Relaxed surfaces of Ti2GeSi3 (C2221)

Miller indices refer to the conventional cell with roughly a = 4.8 Å, b = 8.3 Å, c = 8.5 Å. A slab's termination, or an adsorbate's site, needn't be the most stable one. Unless it was free, the lattice is the bulk crystal's, which may come from another functional.

A (131) slab (10 Ge, 30 Si and 20 Ti atoms), relaxed in PBEsol with the first 24 atoms held:
60
Lattice="8.3258 0 0 4.1451 8.8875 0 0 0 24.5461" pbc="T T F"
Si 6.626 3.935 10.246
Ti 9.359 3.962 10.244
Si 4.488 8.436 10.233
Si 10.025 8.38 10.241
Si 3.838 3.978 10.282
Ti 7.292 8.402 10.257
Si 3.826 1.25 11.999
Ti 1.058 1.253 11.987
Ge 6.618 1.257 11.972
Si 4.535 5.705 11.959
Ti 7.303 5.701 11.972
Ge 10.069 5.697 11.987
Ti 5.214 3.318 12.549
Si 5.88 7.736 12.546
Si 8.668 7.791 12.538
Si 2.481 3.291 12.551
Si 8.019 3.334 12.587
Ti 11.473 7.758 12.562
Ge 2.473 0.613 14.276
Ti 5.239 0.609 14.291
Si 8.007 0.605 14.304
Ti 3.158 5.057 14.276
Ge 5.924 5.053 14.291
Si 8.716 5.06 14.264
Ge 10.049 6.925 7.241
Ge 6.482 2.443 7.264
Si 3.766 2.483 7.45
Si 4.472 6.929 7.415
Ti 7.224 6.986 7.437
Ti 9.307 2.541 7.455
Si 1.612 0.101 7.947
Si 4.548 0.133 7.982
Ti 7.3 0.154 8.022
Si 2.471 4.554 7.995
Ti 5.195 4.582 8.007
Si 7.85 4.556 8.045
Si 8.725 6.372 9.576
Ge 2.445 1.907 9.653
Ti 5.202 1.887 9.686
Si 7.947 1.913 9.689
Ti 3.112 6.336 9.669
Ge 5.874 6.355 9.704
Si 6.685 2.624 14.825
Ti 9.411 2.693 14.829
Si 4.538 7.142 14.805
Ti 7.338 7.127 14.806
Si 3.85 2.681 14.92
Si 10.058 7.085 14.887
Ti 7.321 4.392 16.52
Si 4.696 4.455 16.547
Ti 5.226 8.834 16.525
Si 7.951 8.839 16.599
Ge 10.081 4.394 16.66
Ge 10.872 8.862 16.722
Ti 5.294 2.036 17.049
Si 2.522 1.994 17.081
Si 8.128 2.09 17.102
Ti 3.252 6.449 17.051
Si 6.025 6.53 17.088
Si 8.668 6.528 17.058

A (001) slab (4 Ge, 12 Si and 8 Ti atoms), relaxed in PBEsol with the first 12 atoms held:
24
Lattice="4.7864 0 0 -2.3623 4.1628 0 0 0 29.7041" pbc="T T F"
Si 3.012 2.459 11.63
Ti 0.599 1.029 11.655
Si 0.652 3.833 11.681
Si 4.17 0.359 13.795
Ge 1.816 1.73 13.795
Ti -0.583 3.127 13.795
Si -0.588 1.704 15.909
Ti 1.825 3.134 15.935
Si 1.772 0.329 15.96
Ti 3.007 1.036 18.075
Ge 0.609 2.433 18.075
Si -1.746 3.804 18.075
Si -0.564 1.714 7.328
Si 1.736 0.341 7.382
Ti 1.833 3.128 7.355
Ti 3.006 1.035 9.504
Ge 0.604 2.432 9.501
Si -1.745 3.802 9.503
Ti 0.614 1.032 20.242
Si 2.998 2.447 20.208
Si 0.651 3.829 20.23
Si 4.13 0.3 22.318
Ti -0.57 3.108 22.332
Ge 1.88 1.725 22.461

A (111) slab (12 Ge, 36 Si and 24 Ti atoms), relaxed in PBEsol with the first 32 atoms held:
72
Lattice="9.5727 0 0 2.3623 9.5178 0 0 0 25.9516" pbc="T T F"
Ge 0.547 0.653 10.802
Ge 5.333 0.653 10.802
Si 4.108 5.409 10.809
Si 8.895 5.409 10.809
Si 4.137 2.919 11.094
Si 8.923 2.919 11.094
Si 2.953 7.611 11.115
Si 7.739 7.611 11.115
Si 2.978 0.053 12.035
Si 7.765 0.053 12.035
Ge 1.754 4.809 12.042
Ge 6.54 4.809 12.042
Ti 5.324 7.04 12.347
Ti 10.11 7.04 12.347
Ti 1.763 2.271 12.368
Ti 6.549 2.271 12.368
Ti 4.142 4.198 13.298
Ti 8.928 4.198 13.298
Ti 2.945 8.961 13.29
Ti 7.732 8.961 13.29
Si 4.134 1.654 13.579
Si 8.921 1.654 13.579
Si 2.95 6.437 13.645
Si 7.737 6.437 13.645
Ge 5.333 8.35 14.546
Ge 10.119 8.35 14.546
Si 1.746 3.588 14.552
Si 6.532 3.588 14.552
Si 1.774 1.098 14.837
Si 6.561 1.098 14.837
Si 5.377 5.79 14.858
Si 10.163 5.79 14.858
Si 6.586 3.707 7.697
Si 5.376 8.495 7.73
Ge 3.973 6.471 8.184
Si 5.282 1.751 8.296
Ge 8.95 6.543 8.324
Si 0.531 1.774 8.429
Ti 4.17 4.023 8.697
Ti 8.876 4.045 8.681
Ti 2.94 8.804 8.68
Ti 7.687 8.778 8.653
Ti 6.501 5.981 9.442
Ti 2.953 1.19 9.475
Ti 7.723 1.317 9.485
Si 1.769 3.48 9.647
Ti 1.733 6.026 9.569
Si 10.121 8.289 9.741
Si 6.453 3.443 10.016
Si 5.274 8.183 10.05
Ge 8.975 3.049 15.638
Si 7.777 7.754 15.682
Ge 4.149 2.951 15.784
Si 2.926 7.723 15.892
Ti 2.994 5.192 16.028
Ti 4.216 0.433 16.12
Ti 8.954 0.499 16.157
Ti 7.727 5.264 16.253
Ti 1.787 2.371 17.042
Ti 6.565 2.417 17.023
Ti 10.144 7.145 17.038
Ti 5.361 7.178 17.014
Si 5.303 4.654 17.248
Si 4.068 9.376 17.224
Si 9.002 9.455 17.216
Si 10.329 4.701 17.471
Si 8.902 2.694 17.984
Ge 7.709 7.456 18.167
Si 4.292 1.964 18.261
Ge 2.875 6.655 18.374
Si 2.984 4.101 18.498
Si 5.886 9.26 18.705

A (130) slab (10 Ge, 30 Si and 20 Ti atoms), relaxed in PBEsol:
60
Lattice="8.3258 0 0 0 8.5592 0 0 0 25.4846" pbc="T T F"
Ge 2.285 2.02 7.29
Ti 5.12 2.164 7.448
Ti 0.939 4.196 7.442
Si 6.467 4.297 7.437
Si 7.845 2.119 7.5
Si 3.743 4.263 7.514
Ge 1.681 6.491 8.274
Si 4.576 6.373 8.479
Si 5.802 8.496 8.522
Si 0.335 0.035 8.564
Ti 3.132 0.027 8.64
Ti 7.285 6.383 8.585
Si 2.408 4.284 9.724
Ti 1.023 2.143 9.759
Ge 6.567 2.137 9.758
Si 3.738 2.179 9.757
Ti 5.167 4.279 9.792
Si 7.957 4.295 9.787
Si 4.507 0.053 10.896
Si 0.388 6.423 10.857
Ti 3.13 6.433 10.883
Si 1.7 8.534 10.944
Ti 7.296 0.002 10.954
Ge 5.888 6.434 10.951
Ti 1.027 4.297 12.138
Si 7.973 2.146 12.172
Ge 2.417 2.154 12.174
Ti 5.188 2.156 12.167
Si 3.825 4.33 12.172
Si 6.618 4.265 12.171
Ti 3.154 0.017 13.347
Si 0.356 0.051 13.313
Ge 1.763 6.433 13.31
Si 4.533 6.425 13.313
Ti 7.319 6.435 13.318
Si 5.888 8.545 13.314
Ge 6.619 2.154 14.534
Si 2.48 4.254 14.54
Ti 5.21 4.282 14.531
Si 3.793 2.144 14.628
Ti 1.051 2.154 14.601
Si 8 4.333 14.588
Si 4.55 0.015 15.698
Ti 3.158 6.422 15.726
Ge 5.94 6.417 15.727
Si 0.443 6.458 15.727
Ti 7.34 8.558 15.693
Si 1.772 0.005 15.761
Ti 1.049 4.307 16.845
Ti 5.221 2.104 16.899
Si 3.845 4.315 16.92
Si 7.93 2.093 17.005
Si 6.705 4.216 16.963
Ge 2.5 2.211 17.211
Si 6.039 0.017 18.047
Si 4.661 6.398 17.985
Ti 7.387 6.444 18.036
Si 0.438 8.542 17.971
Ti 3.241 8.476 18.043
Ge 1.895 6.299 18.194

A (101) slab (10 Ge, 30 Si and 20 Ti atoms), relaxed in PBEsol:
60
Lattice="8.2724 0 0 0 9.8217 0 0 0 23.1696" pbc="T T F"
Ge 4.678 4.129 7.146
Ge 7.748 9.058 7.239
Si 6.703 1.576 7.431
Si 1.519 1.707 7.441
Ti 4.107 1.706 7.439
Si 7.84 3.78 7.376
Ti 2.1 4.211 7.448
Ti 2.155 9.112 7.441
Si 4.815 9.081 7.42
Si 6.528 5.867 7.533
Si 1.497 6.641 7.48
Ti 4.078 6.637 7.475
Ti 6.209 3.077 9.445
Ti 8.265 5.492 9.424
Ti 6.219 7.921 9.376
Si 0.675 7.954 9.406
Si 2.808 0.634 9.496
Si 5.494 0.557 9.454
Ti 8.27 0.596 9.46
Si 3.437 3.059 9.468
Si 2.761 5.464 9.522
Ge 3.418 7.969 9.52
Ge 0.734 3.039 9.559
Si 5.352 5.494 9.603
Si 1.336 9.216 11.496
Si 6.902 9.251 11.54
Ti 2.082 1.865 11.585
Ge 4.872 1.865 11.585
Si 7.552 1.865 11.585
Ti 4.127 4.317 11.566
Si 6.902 4.3 11.629
Ti 2.064 6.776 11.585
Si 4.882 6.776 11.585
Ge 7.581 6.776 11.585
Ti 4.127 9.235 11.604
Si 1.336 4.335 11.674
Ge 0.734 0.69 13.611
Si 2.761 8.087 13.648
Si 5.352 8.058 13.566
Si 3.437 0.671 13.702
Ti 6.209 0.652 13.725
Si 2.808 3.096 13.674
Ti 8.27 3.134 13.71
Si 5.494 3.172 13.715
Ge 3.418 5.582 13.65
Ti 8.265 8.059 13.745
Si 0.675 5.598 13.764
Ti 6.219 5.631 13.794
Si 6.528 7.684 15.636
Si 1.519 2.022 15.729
Ti 4.107 2.024 15.73
Si 6.703 2.154 15.739
Ti 2.155 4.439 15.728
Si 4.815 4.47 15.75
Si 1.497 6.91 15.69
Ti 4.078 6.915 15.695
Ti 2.1 9.34 15.722
Si 7.84 9.771 15.794
Ge 7.748 4.494 15.931
Ge 4.678 9.422 16.023
